Relaxed surfaces of Li2In5 (C2/m)

Miller indices refer to the conventional cell with roughly a = 10.0 Å, b = 4.5 Å, c = 7.1 Å, beta = 98.1°. A slab's termination, or an adsorbate's site, needn't be the most stable one. Unless it was free, the lattice is the bulk crystal's, which may come from another functional.

A (100) slab (30 In and 12 Li atoms), relaxed in r2SCAN:
42
Lattice="7.2258 0 0 0 8.9062 0 0 0 29.1386" pbc="T T F"
In 6.946 0.011 7.449
Li 1.932 6.824 8.044
Li 1.934 2.106 8.054
In 4.051 4.446 8.591
In 4.089 0.02 8.675
In 6.243 2.397 9.222
In 6.235 6.526 9.216
In 1.279 4.466 9.895
In 1.348 0.014 10.155
In 3.443 2.246 10.835
In 3.449 6.681 10.805
Li 5.649 0.015 11.36
Li 5.566 4.456 11.404
In 0.384 2.276 12.127
In 0.377 6.655 12.099
Li 2.468 4.466 12.794
Li 2.451 0.004 12.879
In 4.611 2.225 13.542
In 4.591 6.685 13.532
In 6.647 4.458 14.205
In 6.661 8.904 14.228
In 1.664 2.221 14.933
In 1.65 6.682 14.911
In 3.7 4.455 15.597
In 3.721 8.901 15.607
Li 5.843 2.213 16.345
Li 5.861 6.676 16.26
In 0.708 0.025 17.04
In 0.702 4.404 17.011
Li 2.745 2.224 17.735
Li 2.663 6.665 17.779
In 4.868 4.434 18.304
In 4.862 8.904 18.334
In 6.964 6.665 18.984
In 7.033 2.214 19.244
In 2.077 0.154 19.923
In 2.069 4.283 19.917
In 4.26 2.234 20.548
In 4.222 6.66 20.464
Li 6.377 4.573 21.084
Li 6.379 8.762 21.095
In 1.366 6.668 21.69

A (201) slab (20 In and 8 Li atoms), relaxed in r2SCAN with the first 12 atoms held:
28
Lattice="4.4531 0 0 -2.2265 9.0501 0 0 0 29.4363" pbc="T T F"
In 0 0 11.581
Li 0 6.936 12.053
In 2.227 4.779 12.711
In 0 2.667 13.248
In 2.227 0.325 13.852
In 2.227 7.264 14.389
Li 0 5.106 15.047
In 2.227 2.992 15.519
Li 0 0.878 15.991
In 0 7.771 16.649
In 2.227 5.659 17.187
In 0 3.317 17.79
Li 2.233 8.101 7.53
In 0.004 6.16 7.946
Li 2.234 3.949 8.242
In 0.009 1.825 8.79
In 0.003 8.951 9.264
In 2.235 6.418 10.055
In 0.005 4.261 10.46
Li 2.228 2.128 11.149
In 2.222 1.189 18.373
Li 2.221 8.163 18.933
In 0 6.056 19.287
Li 2.228 3.888 19.788
In -0.009 1.624 20.64
In -0.02 8.585 21.216
In 2.226 6.419 21.686
In -0.003 4.342 21.893
